Relaxed structures: P63/mmc Cr2AlC(0001) on Pnma SrH2(001)

7 cells of Cr2AlC(0001) on 2 of SrH2(001), with [5-4-10] along [1-10]; the film is strained by +2.5% and −2.4% in the plane and −0.2% along its normal. The learned potential PET-MAD placed the film on the substrate, for up to three pairs of terminations. DFT then relaxed up to 6 Å on each side of the interface, with the rest of the substrate held and the rest of the film rigid, and the same atoms of each slab alone.

The interface (14 Al, 14 C, 28 Cr, 40 H and 20 Sr atoms), relaxed in r2SCAN+rVV10:
116
Lattice="3.8313 6.319 0 -3.8313 6.319 0 0 0 43.2" pbc="T T F"
H -2.866 6.107 7.1
H 0.965 6.107 7.1
Sr -0.955 4.748 7.495
Sr 2.876 4.748 7.495
H -0.958 2.343 7.551
H -0.958 8.662 7.551
H 0.958 4.014 8.734
H 0.957 10.333 8.734
Sr 0.959 1.609 8.888
Sr 0.959 7.928 8.888
H -0.961 6.146 9.516
H 2.87 6.146 9.516
H -0.96 3.001 10.518
H -0.96 9.32 10.518
Sr -2.873 4.798 10.99
Sr 0.958 4.798 10.99
H -2.873 7.244 11.264
H 0.958 7.244 11.264
H -0.958 5.398 12.288
H 2.873 5.398 12.288
Sr -0.958 7.832 12.59
Sr 2.873 7.832 12.59
H 0.958 3.328 13.068
H 0.958 9.647 13.068
H -2.873 6.488 14.116
H 0.958 6.488 14.116
Sr -0.958 4.673 14.594
Sr -0.958 10.992 14.594
H -0.958 2.239 14.896
H -0.958 8.558 14.896
H 0.958 4.08 15.932
H 0.958 10.399 15.932
Sr 0.958 1.646 16.234
Sr 0.958 7.965 16.234
H -0.958 6.15 16.712
H 2.873 6.15 16.712
H -0.958 2.991 17.759
H -0.958 9.31 17.759
Sr -2.873 4.806 18.237
Sr 0.958 4.806 18.237
H -2.873 7.24 18.539
H 0.958 7.24 18.539
H 2.871 5.339 19.6
H -0.976 5.362 19.58
Sr -0.965 7.833 19.783
Sr 2.87 7.812 19.779
H 0.936 3.283 20.479
H 0.937 9.618 20.47
H 0.916 6.304 21.196
H -2.921 6.38 21.276
H -1.012 2.417 21.908
Sr -1.024 4.765 22.025
H -0.978 8.637 21.956
Sr 2.804 4.735 22.113
Sr 0.872 1.772 23.022
Sr 0.974 7.925 22.991
H 0.791 4.45 23.637
H 2.901 6.588 23.695
H -1.012 6.479 24.17
H 1.225 10.252 24.319
Cr 0.71 4.657 25.404
Cr 2.902 6.537 25.404
Cr -1.544 2.94 25.515
Cr -1.996 5.65 25.488
Cr -0.359 10.037 25.501
Cr -0.025 7.375 25.589
Cr -2.507 8.324 25.658
C 1.252 6.194 26.424
C 0.155 11.62 26.448
C -0.407 1.701 26.496
C -0.927 4.418 26.513
C 1.807 3.546 26.554
C 0.694 8.894 26.574
C -1.531 7.073 26.71
Cr 0.14 3.214 27.605
Cr 2.348 5.041 27.556
Cr -0.354 5.87 27.635
Cr -3.2 6.785 27.625
Cr 1.799 7.679 27.57
Cr 1.237 10.436 27.616
Cr -0.939 8.64 27.687
Al -1.472 2.915 29.681
Al 0.743 4.711 29.695
Al -2.007 5.626 29.698
Al 2.892 6.529 29.707
Al 0.197 7.428 29.704
Al -2.586 8.329 29.704
Al -0.37 10.171 29.696
Cr 0.153 3.199 31.772
Cr 2.342 5.004 31.772
Cr -0.394 5.907 31.772
Cr -3.131 6.81 31.772
Cr 1.795 7.713 31.772
Cr -0.942 8.615 31.772
Cr 1.248 10.421 31.772
C -0.405 1.688 32.853
C 1.784 3.493 32.853
C -0.952 4.396 32.853
C 1.237 6.201 32.853
C -1.5 7.104 32.853
C 0.69 8.909 32.853
C 0.142 11.617 32.853
Cr -1.508 2.886 33.91
Cr 0.681 4.691 33.91
Cr -2.055 5.594 33.91
Cr 2.871 6.497 33.91
Cr 0.134 7.4 33.91
Cr -2.603 8.302 33.91
Cr -0.413 10.108 33.91
Al 0.133 3.184 36.079
Al 2.322 4.989 36.079
Al -0.415 5.892 36.079
Al -3.151 6.795 36.079
Al 1.775 7.698 36.079
Al -0.962 8.6 36.079
Al 1.227 10.406 36.079

The strained slab of P63/mmc Cr2AlC(0001) alone (14 Al, 14 C and 28 Cr atoms), relaxed in r2SCAN+rVV10:
56
Lattice="3.8313 6.319 0 -3.8313 6.319 0 0 0 24" pbc="T T F"
Cr 1.156 1.987 6.751
Cr -1.581 2.89 6.751
Cr 0.608 4.695 6.751
Cr -2.128 5.598 6.751
Cr 2.797 6.5 6.751
Cr 0.061 7.403 6.751
Cr -0.487 10.111 6.751
C -0.48 1.691 7.757
C 1.709 3.497 7.757
C -1.028 4.4 7.757
C 1.162 6.205 7.757
C -1.575 7.108 7.758
C 0.615 8.913 7.757
C 0.067 11.621 7.757
Cr 0.065 3.196 8.847
Cr 2.254 5.002 8.847
Cr -0.483 5.904 8.847
Cr -3.219 6.807 8.847
Cr 1.707 7.71 8.847
Cr -1.03 8.612 8.847
Cr 1.159 10.418 8.847
Al 1.189 2.015 10.925
Al -1.547 2.918 10.925
Al 0.642 4.723 10.925
Al -2.095 5.626 10.925
Al 2.831 6.529 10.925
Al 0.095 7.431 10.925
Al -0.453 10.139 10.925
Cr 0.074 3.199 12.999
Cr 2.263 5.004 12.999
Cr -0.474 5.907 12.999
Cr -3.21 6.81 12.999
Cr 1.716 7.712 12.999
Cr -1.021 8.615 12.999
Cr 1.168 10.421 12.999
C -0.484 1.687 14.08
C 1.705 3.493 14.08
C -1.032 4.395 14.08
C 1.158 6.201 14.08
C -1.579 7.104 14.08
C 0.61 8.909 14.08
C 0.063 11.617 14.08
Cr 1.149 1.983 15.137
Cr -1.587 2.886 15.137
Cr 0.602 4.691 15.137
Cr -2.135 5.594 15.137
Cr 2.791 6.497 15.137
Cr 0.055 7.399 15.137
Cr -0.493 10.107 15.137
Al 0.053 3.184 17.306
Al 2.243 4.989 17.306
Al -0.494 5.892 17.306
Al -3.231 6.795 17.306
Al 1.695 7.697 17.306
Al -1.041 8.6 17.306
Al 1.148 10.406 17.306

The interface (14 Al, 14 C, 28 Cr, 40 H and 20 Sr atoms), relaxed in r2SCAN+rVV10:
116
Lattice="3.8313 6.319 0 -3.8313 6.319 0 0 0 43.2" pbc="T T F"
H -2.866 6.107 6.854
H 0.965 6.107 6.854
Sr -0.955 4.748 7.249
Sr 2.876 4.748 7.249
H -0.958 2.343 7.304
H -0.958 8.662 7.304
H 0.958 4.014 8.488
H 0.957 10.333 8.488
Sr 0.959 1.609 8.642
Sr 0.959 7.928 8.642
H -0.961 6.146 9.27
H 2.87 6.146 9.27
H -0.96 3.001 10.272
H -0.96 9.32 10.272
Sr -2.873 4.798 10.744
Sr 0.958 4.798 10.744
H -2.873 7.244 11.018
H 0.958 7.244 11.018
H -0.958 5.398 12.042
H 2.873 5.398 12.042
Sr -0.958 7.832 12.344
Sr 2.873 7.832 12.344
H 0.958 3.328 12.822
H 0.958 9.647 12.822
H -2.873 6.488 13.869
H 0.958 6.488 13.869
Sr -0.958 4.673 14.347
Sr -0.958 10.992 14.347
H -0.958 2.239 14.649
H -0.958 8.558 14.649
H 0.958 4.08 15.685
H 0.958 10.399 15.685
Sr 0.958 1.646 15.987
Sr 0.958 7.965 15.987
H -0.958 6.15 16.465
H 2.873 6.15 16.465
H -0.958 2.991 17.513
H -0.958 9.31 17.513
Sr -2.873 4.806 17.991
Sr 0.958 4.806 17.991
H -2.873 7.24 18.293
H 0.958 7.24 18.293
H -0.959 5.447 19.28
H 2.88 5.352 19.397
Sr 2.868 7.817 19.581
Sr -0.956 7.889 19.593
H 0.877 3.284 20.104
H 1.025 9.639 20.078
H -2.808 6.572 21.132
H 0.914 6.558 21.09
Sr -0.954 4.703 21.545
H -0.928 8.712 21.848
Sr -0.876 11.131 21.822
H -0.986 2.226 21.857
H 0.924 4.289 22.835
H 1.085 10.416 22.917
Sr 0.981 1.899 23.045
Sr 0.922 8.054 23.081
H 3.447 6.253 24.099
H -1.344 6.695 24.215
Al 3.348 6.047 25.822
Al -1.48 6.917 25.924
Al -0.95 9.577 25.877
Al 0.058 2.434 26.029
Al -2.069 4.077 26.003
Al 0.72 5.127 25.993
Al 1.226 7.747 26.096
Cr -2.631 5.695 27.939
Cr -0.435 3.894 28.037
Cr 2.3 4.783 27.984
Cr 0.093 6.598 28.043
Cr 2.844 7.499 28.023
Cr -2.076 8.418 28.006
Cr 0.651 9.299 28.048
C -1.536 2.688 29.1
C 1.205 3.597 29.085
C -1.007 5.401 29.078
C 1.745 6.292 29.081
C -3.176 7.2 29.055
C -0.454 8.104 29.102
C 0.104 10.824 29.06
Cr 0.101 2.389 30.147
Cr -2.098 4.21 30.142
Cr 3.39 5.998 30.128
Cr -1.564 6.901 30.144
Cr -1 9.618 30.149
Cr 0.648 5.101 30.153
Cr 1.194 7.803 30.159
Al -0.47 3.913 32.222
Al 2.267 4.815 32.222
Al -2.659 5.718 32.222
Al 0.077 6.621 32.222
Al 2.814 7.524 32.222
Al -2.112 8.426 32.222
Al 0.625 9.329 32.222
Cr 0.09 2.401 34.325
Cr -2.1 4.207 34.325
Cr 0.637 5.109 34.325
Cr 3.374 6.012 34.325
Cr -1.552 6.915 34.325
Cr 1.184 7.817 34.325
Cr -1.005 9.623 34.325
C -1.546 2.696 35.419
C 1.191 3.598 35.419
C -0.998 5.404 35.419
C 1.738 6.307 35.419
C -3.188 7.209 35.419
C -0.451 8.112 35.419
C 0.096 10.82 35.419
Cr -0.44 3.892 36.431
Cr 2.297 4.794 36.431
Cr -2.629 5.697 36.431
Cr 0.108 6.6 36.431
Cr 2.844 7.503 36.431
Cr -2.082 8.405 36.431
Cr 0.655 9.308 36.431

The strained slab of P63/mmc Cr2AlC(0001) alone (14 Al, 14 C and 28 Cr atoms), relaxed in r2SCAN+rVV10:
56
Lattice="3.8313 6.319 0 -3.8313 6.319 0 0 0 24" pbc="T T F"
Al 0.11 2.392 6.817
Al -2.079 4.197 6.817
Al 0.658 5.1 6.817
Al 3.394 6.003 6.817
Al -1.532 6.906 6.817
Al 1.205 7.808 6.817
Al -0.984 9.614 6.817
Cr -0.442 3.905 8.892
Cr 2.294 4.808 8.892
Cr -2.632 5.711 8.892
Cr 0.105 6.613 8.892
Cr 2.842 7.516 8.892
Cr -2.084 8.419 8.892
Cr 0.652 9.321 8.892
C -1.542 2.704 9.96
C 1.195 3.607 9.96
C -0.994 5.412 9.96
C 1.742 6.315 9.96
C -3.184 7.218 9.96
C -0.447 8.121 9.96
C 0.1 10.829 9.96
Cr 0.096 2.405 11.026
Cr -2.093 4.211 11.026
Cr 0.644 5.113 11.026
Cr 3.38 6.016 11.026
Cr -1.546 6.919 11.026
Cr 1.191 7.822 11.026
Cr -0.998 9.627 11.026
Al -0.471 3.927 13.102
Al 2.266 4.83 13.102
Al -2.66 5.732 13.102
Al 0.077 6.635 13.102
Al 2.813 7.538 13.102
Al -2.113 8.441 13.102
Al 0.624 9.343 13.102
Cr 0.089 2.415 15.204
Cr -2.1 4.221 15.204
Cr 0.636 5.123 15.204
Cr 3.373 6.026 15.204
Cr -1.553 6.929 15.204
Cr 1.184 7.832 15.204
Cr -1.006 9.637 15.204
C -1.546 2.71 16.298
C 1.19 3.613 16.298
C -0.999 5.418 16.298
C 1.738 6.321 16.298
C -3.188 7.224 16.298
C -0.452 8.126 16.298
C 0.096 10.834 16.298
Cr -0.441 3.906 17.31
Cr 2.296 4.809 17.31
Cr -2.63 5.711 17.31
Cr 0.107 6.614 17.31
Cr 2.844 7.517 17.31
Cr -2.083 8.42 17.31
Cr 0.654 9.322 17.31
